Relaxed point defects in Ba3TiO5 (I4/mcm)

Each is one defect in a periodic cell, named by the atoms that it adds and removes. Nearby atoms may have rearranged, and its site needn't be the most stable one. Unless it was free, the lattice is the bulk crystal's, which may come from another functional.

V in place of one Ti atom (Ba24O40Ti7V, atomic moments summing to 0.9 μB), relaxed in HSE06:
72
Lattice="-7.3098 -7.3098 0 7.3098 -7.3098 0 0 0 11.8945" pbc="T T T"
Ba -1.322 -12.293 0.018
Ba 1.335 -9.652 0.018
Ba -2.323 -8.654 0.004
Ba 4.993 -8.641 0.011
Ba -4.974 -5.979 0.002
Ba 2.325 -5.993 0.009
Ba -1.323 -4.987 0.004
Ba 1.335 -2.336 0.005
O -3.633 -3.652 0.338
O 3.645 -3.671 0.338
O 0.9 -12.034 1.851
O -0.887 -9.914 1.854
O -4.797 -8.162 1.862
O 2.501 -8.164 1.883
O -2.501 -6.471 1.864
O 4.823 -6.471 1.882
O 0.833 -4.828 1.87
O -0.823 -2.494 1.87
Ba -3.62 -10.973 2.966
V 0.007 -10.975 2.977
Ba 3.634 -10.971 2.963
Ba -7.293 -7.307 2.985
Ti -3.651 -7.314 2.973
Ba -0.004 -7.328 2.984
Ti 3.661 -7.316 2.983
Ti 0.005 -3.661 2.976
O -1.105 -11.803 4.102
O 1.118 -10.146 4.102
O -2.791 -8.463 4.071
O 4.492 -8.474 4.091
O -4.512 -6.167 4.073
O 2.828 -6.158 4.092
O -1.158 -4.493 4.082
O 1.171 -2.829 4.08
O 0.007 -7.31 5.601
O 0.005 -0.014 5.6
Ba -1.321 -9.642 5.948
Ba -4.975 -8.65 5.948
Ba -2.322 -5.984 5.948
Ba 1.33 -12.302 5.952
Ba 2.323 -8.651 5.952
Ba 5 -5.984 5.953
Ba 1.335 -4.987 5.952
Ba -1.325 -2.334 5.951
O -3.641 -10.973 6.293
O -3.658 -3.662 6.294
O -0.834 -12.13 7.827
O 0.845 -9.814 7.824
O -2.492 -8.154 7.822
O 4.81 -8.159 7.822
O -4.809 -6.478 7.823
O 2.509 -6.474 7.821
O -0.85 -4.809 7.821
O 0.863 -2.517 7.821
Ti 0.004 -10.97 8.931
Ti -3.65 -7.317 8.928
Ba 0.008 -7.315 8.944
Ti 3.659 -7.316 8.934
Ba -3.637 -3.657 8.921
Ti 0.004 -3.661 8.926
Ba 3.648 -3.668 8.92
Ba 0.003 -0.009 8.943
O 1.165 -11.806 10.036
O -1.155 -10.134 10.038
O -4.489 -8.472 10.039
O 2.814 -8.469 10.041
O -2.809 -6.164 10.039
O 4.51 -6.167 10.041
O 1.14 -4.524 10.038
O -1.133 -2.797 10.036
O -7.294 -7.304 11.569
O -0.006 -7.331 11.571

V in place of one Ti atom (Ba24O40Ti7V, charge -1, atomic moments summing to 1.8 μB), loosely relaxed in HSE06:
72
Lattice="-7.3098 -7.3098 0 7.3098 -7.3098 0 0 0 11.8945" pbc="T T T"
Ba -1.304 -12.274 0.021
Ba 1.316 -9.669 0.021
Ba -2.318 -8.651 0.014
Ba 4.995 -8.637 0.014
Ba -4.98 -5.982 0.013
Ba 2.326 -5.997 0.014
Ba -1.326 -4.991 0.014
Ba 1.337 -2.334 0.015
O 3.625 -3.682 0.329
O -3.614 -3.642 0.329
O 0.91 -12.097 1.782
O -0.9 -9.848 1.783
O -4.789 -8.177 1.876
O 2.523 -8.182 1.872
O -2.507 -6.457 1.876
O 4.8 -6.452 1.873
O 0.806 -4.845 1.869
O -0.797 -2.477 1.87
Ba 0.02 -14.526 2.994
Ba -3.549 -10.978 2.968
V 0.006 -10.972 2.983
Ba 3.562 -10.965 2.968
Ba -0.008 -7.417 2.992
Ti -3.649 -7.316 2.978
Ti 3.661 -7.316 2.983
Ti 0.005 -3.661 2.98
O -2.779 -8.451 4.09
O 4.512 -8.463 4.086
O -4.52 -6.183 4.09
O 2.809 -6.171 4.086
O -1.177 -4.463 4.091
O 1.188 -2.86 4.09
O -1.12 -11.878 4.18
O 1.135 -10.068 4.179
O -0.005 -7.279 5.629
O 0.016 -0.046 5.63
Ba 1.309 -12.286 5.938
Ba -1.299 -9.658 5.938
Ba -4.973 -8.648 5.945
Ba 2.324 -8.649 5.948
Ba -2.326 -5.985 5.944
Ba 4.998 -5.984 5.948
Ba 1.334 -4.988 5.945
Ba -1.322 -2.336 5.945
O -3.646 -3.664 6.306
O 3.657 -3.661 6.305
O -0.841 -12.133 7.831
O 0.852 -9.811 7.829
O -2.498 -8.165 7.816
O 4.807 -8.183 7.835
O -4.801 -6.467 7.818
O 2.511 -6.449 7.837
O -0.857 -4.804 7.822
O 0.869 -2.522 7.821
Ti 0.005 -10.971 8.925
Ti -3.649 -7.317 8.921
Ba 0.002 -7.314 8.936
Ti 3.66 -7.317 8.932
Ba -3.647 -3.654 8.917
Ti 0.005 -3.662 8.926
Ba 3.657 -3.67 8.917
Ba 0.008 -0.011 8.934
O 1.166 -11.816 10.021
O -1.156 -10.125 10.02
O -4.508 -8.474 10.014
O 2.803 -8.462 10.036
O -2.79 -6.162 10.015
O 4.518 -6.173 10.036
O 1.145 -4.524 10.032
O -1.134 -2.799 10.031
O 0.005 -7.312 11.547
O 0.006 -0.011 11.545

V in place of one Ti atom (Ba24O40Ti7V, charge -2, atomic moments summing to 2.4 μB), loosely relaxed in HSE06:
72
Lattice="-7.3098 -7.3098 0 7.3098 -7.3098 0 0 0 11.8945" pbc="T T T"
Ba -1.295 -12.253 0.034
Ba 1.307 -9.689 0.032
Ba 5.009 -8.642 0.03
Ba 2.312 -5.993 0.028
Ba -1.326 -4.993 0.025
Ba 1.336 -2.332 0.026
O 3.605 -3.679 0.34
O -3.595 -3.644 0.341
O 0.924 -12.044 1.64
O -0.911 -9.896 1.638
O -4.805 -8.152 1.868
O 2.514 -8.175 1.886
O -2.491 -6.482 1.867
O 4.805 -6.459 1.886
O 0.766 -4.872 1.863
O -0.754 -2.45 1.868
Ba 0.026 -14.427 2.984
Ba -3.445 -10.991 2.973
V 0.005 -10.971 2.977
Ba 3.457 -10.951 2.972
Ba -0.015 -7.523 2.989
Ti -3.648 -7.316 2.966
Ti 3.659 -7.317 2.996
Ti 0.006 -3.663 2.98
O -2.782 -8.457 4.076
O 4.487 -8.478 4.096
O -4.514 -6.175 4.076
O 2.831 -6.155 4.096
O -1.203 -4.424 4.095
O 1.219 -2.901 4.091
O -1.069 -11.885 4.315
O 1.081 -10.057 4.315
O -0.007 -7.261 5.62
O 0.019 -0.064 5.613
Ba 1.282 -12.268 5.927
Ba -1.273 -9.678 5.93
Ba -4.977 -8.665 5.933
Ba -2.321 -5.969 5.932
Ba 1.336 -4.987 5.932
Ba -1.323 -2.335 5.931
Ba 2.327 -8.643 5.971
Ba 4.995 -5.991 5.968
O -3.643 -3.656 6.337
O 3.653 -3.668 6.337
O -0.842 -12.142 7.845
O 0.855 -9.804 7.848
O 4.825 -8.173 7.849
O -2.489 -8.143 7.806
O -4.814 -6.486 7.81
O -0.845 -4.811 7.823
O 0.854 -2.514 7.818
O 2.497 -6.458 7.854
Ti 0.004 -10.973 8.929
Ba -7.297 -7.315 8.927
Ti -3.651 -7.317 8.91
Ba -0.002 -7.318 8.921
Ti 3.662 -7.317 8.941
Ba -3.652 -3.653 8.933
Ti 0.005 -3.661 8.927
Ba 3.662 -3.674 8.93
O 1.171 -11.822 10.012
O -1.167 -10.126 10.01
O -4.503 -8.488 9.996
O 2.828 -8.473 10.045
O 4.5 -6.162 10.043
O -2.8 -6.147 9.998
O 1.155 -4.511 10.033
O -1.141 -2.809 10.035
O -0.005 -7.307 11.514
O 0.017 -0.015 11.522
Ba -2.329 -8.643 11.881
Ba -4.968 -5.988 11.885

V in place of one Ti atom (Ba24O40Ti7V, charge -3, atomic moments summing to 2.9 μB), loosely relaxed in HSE06:
72
Lattice="-7.3098 -7.3098 0 7.3098 -7.3098 0 0 0 11.8945" pbc="T T T"
Ba -1.277 -12.264 0.026
Ba 1.279 -9.664 0.02
Ba 4.977 -8.659 0.016
Ba 2.331 -5.962 0.031
Ba -1.31 -4.961 0.014
Ba 1.314 -2.349 0.005
O 0.023 -7.255 0.345
O -0.023 -0.052 0.339
O 1.089 -11.879 1.636
O -1.08 -10.042 1.638
O -4.475 -8.477 1.857
O 2.802 -8.465 1.88
O 4.512 -6.154 1.886
O -2.841 -6.142 1.855
O 1.213 -4.41 1.858
O -1.217 -2.887 1.857
Ba -0.023 -14.445 2.966
V 0.003 -10.966 2.972
Ba 3.472 -10.983 2.98
Ba -3.465 -10.938 2.975
Ba 0.023 -7.504 2.969
Ti -3.656 -7.309 2.958
Ti 3.657 -7.312 2.987
Ti -0.002 -3.648 2.973
O -2.499 -8.164 4.062
O 4.822 -8.135 4.087
O -4.812 -6.458 4.064
O 2.49 -6.497 4.09
O -0.764 -4.859 4.093
O 0.758 -2.431 4.088
O -0.919 -12.048 4.306
O 0.924 -9.885 4.31
O -3.602 -3.679 5.609
O 3.604 -3.632 5.597
Ba 1.299 -12.243 5.922
Ba -1.297 -9.687 5.922
Ba -5.003 -8.631 5.926
Ba -2.305 -5.987 5.915
Ba 1.309 -4.964 5.929
Ba -1.305 -2.346 5.94
Ba 2.335 -8.639 5.968
Ba 4.977 -5.983 5.962
O -0.007 -14.61 6.335
O 0.006 -7.323 6.33
O -1.188 -11.782 7.833
O 1.194 -10.153 7.836
O -2.835 -8.483 7.798
O -4.478 -6.141 7.802
O 2.817 -6.133 7.846
O -1.12 -4.524 7.773
O 1.128 -2.8 7.768
O 4.493 -8.484 7.851
Ti 0 -10.964 8.92
Ti -3.653 -7.312 8.897
Ba 0.012 -7.272 8.927
Ti 3.654 -7.307 8.942
Ba -3.621 -3.675 8.908
Ti 0.004 -3.658 8.921
Ba 3.629 -3.642 8.916
Ba -0.013 -0.024 8.93
O 0.813 -12.155 10.009
O -0.818 -9.774 10.004
O -4.821 -8.15 9.998
O 2.48 -8.119 10.043
O -2.481 -6.466 9.99
O 4.828 -6.487 10.039
O 0.865 -4.782 10.071
O -0.86 -2.532 10.067
O -3.643 -10.961 11.511
O 3.646 -10.967 11.502
Ba -2.326 -8.625 11.874
Ba -4.983 -5.991 11.876

One O vacancy (Ba24O39Ti8), relaxed in r2SCAN:
71
Lattice="-7.3098 -7.3098 0 7.3098 -7.3098 0 0 0 11.8945" pbc="T T T"
Ba -2.356 -8.608 0
O -0.002 -7.31 0.004
Ba -4.866 -5.977 0.001
Ba -1.298 -4.952 0
O -4.743 -8.258 1.85
O 4.741 -6.363 1.846
O -0.951 -2.577 1.844
O 0.964 -12.041 1.856
O -0.999 -9.923 1.868
O 2.613 -8.317 1.876
O -2.621 -6.298 1.878
O 1.01 -4.697 1.876
Ba 0.002 -7.315 2.947
Ba -3.655 -10.963 3.04
Ti -0.003 -10.975 2.967
Ba 3.651 -10.966 3.034
Ti -3.666 -7.308 2.97
Ti 3.667 -7.315 2.966
Ti 0.003 -3.646 2.966
Ba 0.001 -0.013 2.996
O -1.049 -11.952 4.088
O 1.052 -9.978 4.069
O -2.667 -8.377 4.057
O 4.647 -8.357 4.087
O -4.644 -6.276 4.104
O 2.676 -6.255 4.067
O -1.053 -4.638 4.069
O 1.041 -2.659 4.087
Ba 1.285 -12.264 5.946
Ba -1.296 -9.666 5.947
Ba -4.959 -8.597 5.95
Ba 2.353 -8.608 5.945
O -0.001 -7.31 5.949
Ba -2.355 -6.012 5.945
Ba 4.957 -6.023 5.944
Ba 1.294 -4.955 5.943
O -3.657 -3.656 5.939
O 3.654 -3.655 5.944
Ba -1.287 -2.357 5.947
O -0.002 -0.001 5.959
O -1.045 -11.954 7.803
O 1.054 -9.981 7.823
O -2.677 -8.369 7.825
O 4.632 -8.352 7.789
O -4.642 -6.259 7.802
O 2.666 -6.242 7.833
O -1.059 -4.642 7.824
O 1.049 -2.674 7.802
Ba -0.001 -14.61 8.889
Ti -0.004 -10.972 8.924
Ti -3.667 -7.305 8.924
Ba -0.002 -7.306 8.942
Ti 3.663 -7.312 8.921
Ba -3.654 -3.656 8.86
Ba 3.654 -3.658 8.851
Ti 0 -3.647 8.924
O 0.949 -12.044 10.044
O -1.008 -9.921 10.018
O -4.746 -8.253 10.042
O 2.615 -8.315 10.017
O 4.743 -6.361 10.037
O -2.612 -6.307 10.018
O 0.993 -4.702 10.024
O -0.965 -2.578 10.035
Ba -1.335 -12.173 11.893
Ba 1.295 -9.668 11.893
Ba 4.864 -8.645 11.889
Ba 2.354 -6.012 11.893
O -3.657 -3.656 11.889
O 3.654 -3.655 11.891
Ba 1.332 -2.445 11.89

One O vacancy (Ba24O39Ti8, charge +2), relaxed in HSE06:
71
Lattice="-7.3098 -7.3098 0 7.3098 -7.3098 0 0 0 11.8945" pbc="T T T"
O 0.001 -7.309 0.02
O 0.804 -12.162 1.794
O -4.858 -8.113 1.796
O 4.851 -6.501 1.798
O -0.805 -2.456 1.796
O -0.994 -9.94 1.854
O 2.63 -8.303 1.853
O -2.631 -6.318 1.853
O 0.994 -4.678 1.852
Ti -0.03 -11.019 2.941
Ti -3.711 -7.281 2.94
Ba -0.001 -7.31 2.924
Ti 3.708 -7.338 2.941
Ti 0.029 -3.601 2.941
Ba -3.655 -3.656 3.12
Ba 3.655 -3.657 3.124
Ba -0.001 0 3.213
O 1.076 -10.064 4.017
O -2.757 -8.388 4.017
O 2.751 -6.235 4.019
O -1.076 -4.558 4.017
O -1.081 -11.938 4.088
O 4.628 -8.392 4.085
O -4.627 -6.226 4.086
O 1.082 -2.683 4.088
Ba 1.31 -12.231 5.944
Ba -1.319 -9.64 5.944
Ba -4.922 -8.618 5.943
Ba 2.331 -8.626 5.943
Ba -2.332 -5.994 5.942
Ba 4.921 -6.002 5.945
Ba 1.318 -4.979 5.944
O -3.654 -3.654 5.939
O 3.654 -3.656 5.937
Ba -1.309 -2.387 5.943
O 0 0.001 5.947
O -0.001 -7.31 5.972
O -1.089 -11.931 7.802
O 4.623 -8.396 7.801
O -4.624 -6.224 7.802
O 1.086 -2.685 7.803
O 1.083 -10.072 7.868
O -2.763 -8.395 7.869
O 2.761 -6.226 7.871
O -1.082 -4.548 7.867
Ba 0 -0.001 8.679
Ba -3.655 -3.654 8.771
Ba 3.654 -3.654 8.774
Ti -0.028 -11.019 8.946
Ti -3.71 -7.282 8.946
Ba 0 -7.31 8.943
Ti 3.71 -7.338 8.947
Ti 0.028 -3.601 8.946
O -0.983 -9.932 10.034
O 2.624 -8.297 10.032
O -2.623 -6.324 10.031
O 0.985 -4.687 10.032
O 0.8 -12.167 10.091
O -4.857 -8.111 10.091
O 4.859 -6.511 10.092
O -0.803 -2.457 10.093
Ba -1.454 -12.167 11.89
Ba 1.264 -9.644 11.89
Ba 4.855 -8.76 11.891
Ba -2.336 -8.57 11.889
Ba 2.337 -6.048 11.89
Ba -4.856 -5.858 11.891
Ba -1.264 -4.976 11.89
O -3.655 -3.655 11.885
O 3.655 -3.654 11.878
Ba 1.452 -2.454 11.891

One O vacancy (Ba24O39Ti8, charge +1, atomic moments summing to 0.3 μB), relaxed in HSE06:
71
Lattice="-7.3098 -7.3098 0 7.3098 -7.3098 0 0 0 11.8945" pbc="T T T"
O -0.001 -7.31 0.009
Ba -1.284 -4.973 -0.001
O 0.932 -12.057 1.844
O -4.752 -8.234 1.84
O 4.749 -6.386 1.838
O -0.928 -2.567 1.838
O -1.006 -9.951 1.86
O 2.637 -8.318 1.866
O -2.644 -6.298 1.866
O 1.009 -4.673 1.866
Ba -0.001 -7.312 2.945
Ti -0.014 -10.99 2.961
Ti -3.682 -7.297 2.962
Ti 3.681 -7.324 2.961
Ti 0.013 -3.632 2.961
Ba -3.656 -3.656 3.068
Ba 3.655 -3.656 3.069
Ba 0 -0.003 3.123
O 1.041 -9.997 4.05
O -2.688 -8.359 4.043
O 2.692 -6.265 4.049
O -1.044 -4.622 4.05
O -1.044 -11.961 4.086
O 4.653 -8.353 4.086
O -4.652 -6.273 4.094
O 1.04 -2.657 4.087
Ba 1.315 -12.247 5.946
Ba -1.313 -9.645 5.945
Ba -4.939 -8.625 5.946
Ba 2.335 -8.622 5.945
Ba -2.337 -5.999 5.945
Ba 4.936 -5.996 5.946
Ba 1.311 -4.976 5.945
O -3.656 -3.655 5.937
O 3.654 -3.655 5.942
Ba -1.317 -2.373 5.946
O -0.001 -7.31 5.953
O -0.001 -0.001 5.951
O -1.045 -11.957 7.804
O 1.047 -10 7.843
O -2.696 -8.359 7.842
O 4.642 -8.354 7.799
O -4.649 -6.262 7.805
O 2.688 -6.259 7.848
O -1.048 -4.619 7.842
O 1.046 -2.665 7.805
Ba 7.308 -7.308 8.769
Ba -3.655 -3.654 8.83
Ba 3.654 -3.655 8.823
Ti -0.014 -10.987 8.93
Ti -3.682 -7.296 8.93
Ba -0.002 -7.309 8.939
Ti 3.678 -7.323 8.93
Ti 0.012 -3.631 8.93
O -1.005 -9.943 10.026
O 2.636 -8.314 10.028
O 4.754 -6.389 10.048
O -2.635 -6.308 10.027
O 0.999 -4.675 10.031
O -0.93 -2.56 10.047
O 0.923 -12.058 10.051
O -4.755 -8.23 10.051
Ba -1.391 -12.199 11.892
Ba 1.281 -9.648 11.893
Ba 4.889 -8.698 11.892
Ba -2.337 -8.591 11.893
Ba 2.336 -6.028 11.893
Ba -4.891 -5.923 11.893
O -3.656 -3.655 11.883
O 3.654 -3.655 11.887
Ba 1.388 -2.421 11.893

One O vacancy (Ba24O39Ti8), relaxed in HSE06:
71
Lattice="-7.3098 -7.3098 0 7.3098 -7.3098 0 0 0 11.8945" pbc="T T T"
Ba -2.345 -8.623 -0.001
O -0.002 -7.31 0.005
Ba -4.88 -5.969 0
Ba -1.313 -4.964 0
O 0.969 -12.025 1.865
O -0.993 -9.931 1.874
O -4.725 -8.265 1.859
O 2.62 -8.309 1.883
O 4.721 -6.356 1.856
O -2.628 -6.306 1.884
O 1.003 -4.69 1.883
O -0.957 -2.596 1.855
Ba 0.001 -7.314 2.946
Ti -0.002 -10.974 2.971
Ba 3.652 -10.966 3.041
Ti -3.667 -7.309 2.973
Ti 3.666 -7.314 2.971
Ba 3.655 -3.654 3.046
Ti 0.003 -3.647 2.971
Ba 0.001 -0.011 2.993
O -1.041 -11.948 4.087
O 1.044 -9.982 4.068
O -2.672 -8.366 4.056
O 4.643 -8.349 4.086
O -4.639 -6.283 4.101
O 2.679 -6.264 4.067
O -1.045 -4.635 4.069
O 1.034 -2.665 4.087
Ba 1.3 -12.278 5.946
Ba -1.31 -9.65 5.947
Ba -4.972 -8.611 5.949
Ba 2.339 -8.621 5.945
O -0.001 -7.31 5.949
Ba -2.341 -5.999 5.944
Ba 4.97 -6.009 5.944
Ba 1.309 -4.971 5.944
O -3.656 -3.656 5.94
O 3.654 -3.655 5.944
Ba -1.303 -2.343 5.946
O -0.002 -0.001 5.958
O -1.038 -11.948 7.803
O 1.047 -9.985 7.824
O -2.681 -8.359 7.825
O 4.629 -8.345 7.791
O -4.637 -6.267 7.804
O 2.67 -6.253 7.833
O -1.05 -4.637 7.823
O 1.041 -2.678 7.804
Ba 3.654 -3.658 8.844
Ba -0.001 -14.61 8.892
Ti -0.004 -10.971 8.92
Ti -3.667 -7.306 8.92
Ba -0.002 -7.306 8.942
Ti 3.662 -7.311 8.918
Ba -3.654 -3.655 8.853
Ti -0.001 -3.648 8.92
O 0.955 -12.027 10.034
O -1 -9.928 10.011
O -4.727 -8.261 10.032
O 2.621 -8.307 10.011
O 4.725 -6.355 10.028
O -2.619 -6.315 10.011
O 0.987 -4.693 10.018
O -0.969 -2.594 10.025
Ba -1.344 -12.192 11.893
Ba 1.31 -9.656 11.893
Ba 4.879 -8.651 11.89
Ba 2.342 -5.998 11.893
O -3.656 -3.655 11.888
O 3.654 -3.655 11.891
Ba 1.341 -2.428 11.891
